Relaxed surfaces of SrPdCd4 (Cmcm)

Miller indices refer to the conventional cell with roughly a = 4.5 Å, b = 16.8 Å, c = 7.7 Å. A slab's termination, or an adsorbate's site, needn't be the most stable one. Unless it was free, the lattice is the bulk crystal's, which may come from another functional.

A (010) slab (32 Cd, 8 Pd and 8 Sr atoms), relaxed in r2SCAN:
48
Lattice="7.6539 0 0 0 8.9168 0 0 0 32.3143" pbc="T T F"
Cd 4.254 0 8.024
Cd 7.227 0 8.024
Cd 5.74 2.459 8.925
Cd 5.74 6.458 8.925
Sr 1.913 2.141 9.703
Sr 1.913 6.776 9.703
Cd 4.27 4.458 10.727
Cd 7.211 4.458 10.727
Cd 4.285 0 10.976
Cd 7.196 0 10.976
Pd 5.74 2.264 11.678
Pd 5.74 6.652 11.678
Pd 1.913 4.458 12.038
Pd 1.913 0 12.208
Cd 0.455 2.255 13.064
Cd 3.372 2.255 13.064
Cd 0.455 6.662 13.064
Cd 3.372 6.662 13.064
Sr 5.74 0 14.078
Sr 5.74 4.458 14.077
Cd 1.913 4.458 14.824
Cd 1.913 0 14.93
Cd 0 2.245 16.157
Cd 3.827 2.245 16.157
Cd 0 6.672 16.157
Cd 3.827 6.672 16.157
Cd 5.74 0 17.384
Cd 5.74 4.458 17.49
Sr 1.913 0 18.236
Sr 1.913 4.458 18.237
Cd 4.282 2.255 19.25
Cd 7.199 2.255 19.25
Cd 4.282 6.662 19.25
Cd 7.199 6.662 19.25
Pd 5.74 0 20.106
Pd 5.74 4.458 20.276
Pd 1.913 2.264 20.636
Pd 1.913 6.652 20.636
Cd 0.458 0 21.338
Cd 3.369 0 21.338
Cd 0.443 4.458 21.587
Cd 3.384 4.458 21.587
Sr 5.74 2.141 22.611
Sr 5.74 6.776 22.611
Cd 1.913 2.459 23.39
Cd 1.913 6.458 23.39
Cd 0.427 0 24.291
Cd 3.4 0 24.291

A (010) slab (16 Cd, 4 Pd and 4 Sr atoms), relaxed in r2SCAN with the first 9 atoms held:
24
Lattice="4.4584 0 0 0 7.6539 0 0 0 31.0848" pbc="T T F"
Sr 2.229 5.74 12.806
Cd 2.229 1.913 13.698
Cd 0 0 14.928
Cd 0 3.827 14.928
Cd 2.229 5.74 16.157
Sr 2.229 1.913 17.05
Cd 0 4.276 18.004
Cd 0 7.204 18.004
Pd 2.229 5.74 18.904
Cd 0 5.74 7.81
Sr 0 1.913 8.583
Cd 2.229 4.286 9.576
Cd 2.229 7.195 9.576
Pd 0 5.74 10.507
Pd 2.229 1.913 10.882
Cd 0 0.467 11.881
Cd 0 3.36 11.881
Pd 0 1.913 19.478
Cd 2.229 0.436 20.202
Cd 2.229 3.391 20.202
Sr 0 5.74 21.409
Cd 0 1.913 22.255
Cd 2.229 0.203 23.199
Cd 2.229 3.624 23.199

A (150) slab (32 Cd, 8 Pd and 8 Sr atoms), relaxed in r2SCAN:
48
Lattice="7.6539 0 0 0 13.9913 0 0 0 25.2339" pbc="T T F"
Pd 5.74 6.314 7.913
Cd 4.267 4.037 8.277
Cd 7.214 4.037 8.277
Sr 5.74 9.447 8.251
Cd 5.74 0.097 8.417
Cd 0.508 7.073 8.715
Cd 3.319 7.073 8.715
Sr 1.913 1.411 8.837
Cd 0.307 12.182 8.891
Cd 3.52 12.182 8.891
Cd 1.913 9.639 9.109
Pd 1.913 4.727 9.341
Pd 5.74 2.422 10.001
Sr 5.74 5.873 10.874
Cd 5.74 11.319 11.037
Cd 4.258 0.26 11.079
Cd 7.223 0.26 11.079
Cd 0.409 3.427 11.285
Cd 3.418 3.427 11.285
Cd 3.919 8.91 11.435
Cd 7.562 8.91 11.435
Cd 1.913 6.369 11.564
Sr 1.913 11.847 11.835
Pd 1.913 1.18 12.088
Pd 5.74 13.027 13.146
Sr 5.74 2.36 13.399
Cd 5.74 7.838 13.67
Cd 0.092 5.297 13.799
Cd 3.735 5.297 13.799
Cd 4.236 10.78 13.949
Cd 7.245 10.78 13.949
Cd 1.913 2.888 14.197
Cd 0.431 13.947 14.155
Cd 3.396 13.947 14.155
Sr 1.913 8.334 14.36
Pd 1.913 11.785 15.232
Pd 5.74 9.479 15.893
Cd 5.74 4.568 16.125
Cd 4.134 2.025 16.343
Cd 7.347 2.025 16.343
Sr 5.74 12.796 16.397
Cd 4.335 7.134 16.518
Cd 7.146 7.134 16.518
Cd 1.913 0.119 16.817
Sr 1.913 4.76 16.983
Cd 0.44 10.17 16.957
Cd 3.387 10.17 16.957
Pd 1.913 7.893 17.321

A (112) slab (32 Cd, 8 Pd and 8 Sr atoms), relaxed in r2SCAN with the first 24 atoms held:
48
Lattice="8.746 0 0 -2.2727 11.5294 0 0 0 25.6994" pbc="T T F"
Cd 5.203 3.865 10.562
Pd 3.765 6.277 10.746
Sr 6.694 0.866 11.06
Cd 6.421 6.801 11.211
Cd 4.067 9.033 11.234
Cd -0.568 4.153 11.419
Cd -1.705 9.917 11.419
Cd 1.189 1.505 11.627
Cd 1.27 10.802 11.603
Sr 0.915 7.439 11.778
Pd 3.845 2.028 12.092
Cd 2.407 4.441 12.275
Cd 4.067 7.089 13.424
Pd 2.628 9.501 13.608
Sr 5.558 4.09 13.922
Cd 5.203 0.727 14.096
Cd 5.284 10.025 14.073
Cd 8.178 1.612 14.281
Cd 7.041 7.377 14.281
Cd 2.407 2.497 14.465
Cd 0.052 4.729 14.489
Sr -0.221 10.664 14.64
Pd 2.709 5.252 14.954
Cd 1.27 7.665 15.137
Cd 6.384 0.722 7.781
Pd 4.971 3.038 8.013
Sr 5.557 9.105 8.223
Cd 5.276 5.764 8.294
Cd 7.596 3.554 8.472
Cd 0.63 0.752 8.748
Cd -0.581 6.583 8.674
Cd 2.385 7.61 8.729
Sr 2.141 4.145 8.852
Cd 0.104 9.698 8.899
Cd 3.545 1.09 9.231
Pd 2.784 10.302 9.197
Pd 3.689 1.228 16.503
Cd 2.928 10.439 16.468
Cd 6.369 1.831 16.8
Sr 4.333 7.385 16.847
Cd 4.089 3.919 16.971
Cd 7.054 4.946 17.025
Cd 5.843 10.777 16.952
Cd -1.122 7.975 17.227
Cd 1.197 5.765 17.405
Sr 0.916 2.424 17.477
Pd 1.502 8.492 17.686
Cd 0.089 10.807 17.919

A (100) slab (40 Cd, 10 Pd and 10 Sr atoms), relaxed in r2SCAN:
60
Lattice="7.6539 0 0 0 16.9143 0 0 0 24.3168" pbc="T T F"
Sr 1.913 2.131 7.674
Cd 0.412 5.489 7.65
Cd 3.415 5.489 7.65
Cd 4.239 11.425 7.65
Cd 7.242 11.425 7.65
Sr 5.74 14.783 7.674
Pd 5.74 4.055 7.823
Pd 1.913 12.86 7.823
Cd 5.74 1.303 7.943
Cd 0 8.457 7.908
Cd 3.827 8.457 7.908
Cd 1.913 15.611 7.943
Pd 1.913 4.499 9.834
Pd 5.74 12.415 9.834
Cd 4.245 3.09 9.941
Cd 7.236 3.09 9.941
Sr 5.74 6.31 9.943
Sr 1.913 10.604 9.943
Cd 0.418 13.824 9.941
Cd 3.409 13.824 9.941
Cd 0 0 9.999
Cd 3.827 0 9.999
Cd 1.913 7.234 10.119
Cd 5.74 9.68 10.119
Cd 5.74 1.199 12.158
Sr 1.913 2.134 12.158
Pd 5.74 3.948 12.158
Cd 0.459 5.308 12.158
Cd 3.368 5.308 12.158
Cd 0 8.457 12.158
Cd 3.827 8.457 12.158
Cd 4.286 11.606 12.158
Cd 7.195 11.606 12.158
Pd 1.913 12.967 12.158
Sr 5.74 14.78 12.158
Cd 1.913 15.715 12.158
Cd 1.913 7.234 14.198
Cd 5.74 9.68 14.198
Cd 0 0 14.318
Cd 3.827 0 14.318
Cd 4.245 3.09 14.376
Cd 7.236 3.09 14.376
Sr 5.74 6.31 14.374
Sr 1.913 10.604 14.374
Cd 0.418 13.824 14.376
Cd 3.409 13.824 14.376
Pd 1.913 4.499 14.483
Pd 5.74 12.415 14.483
Cd 5.74 1.303 16.374
Cd 0 8.457 16.409
Cd 3.827 8.457 16.409
Cd 1.913 15.611 16.374
Pd 5.74 4.055 16.494
Pd 1.913 12.86 16.494
Sr 1.913 2.131 16.643
Sr 5.74 14.783 16.643
Cd 0.412 5.489 16.666
Cd 3.415 5.489 16.666
Cd 4.239 11.425 16.666
Cd 7.242 11.425 16.666
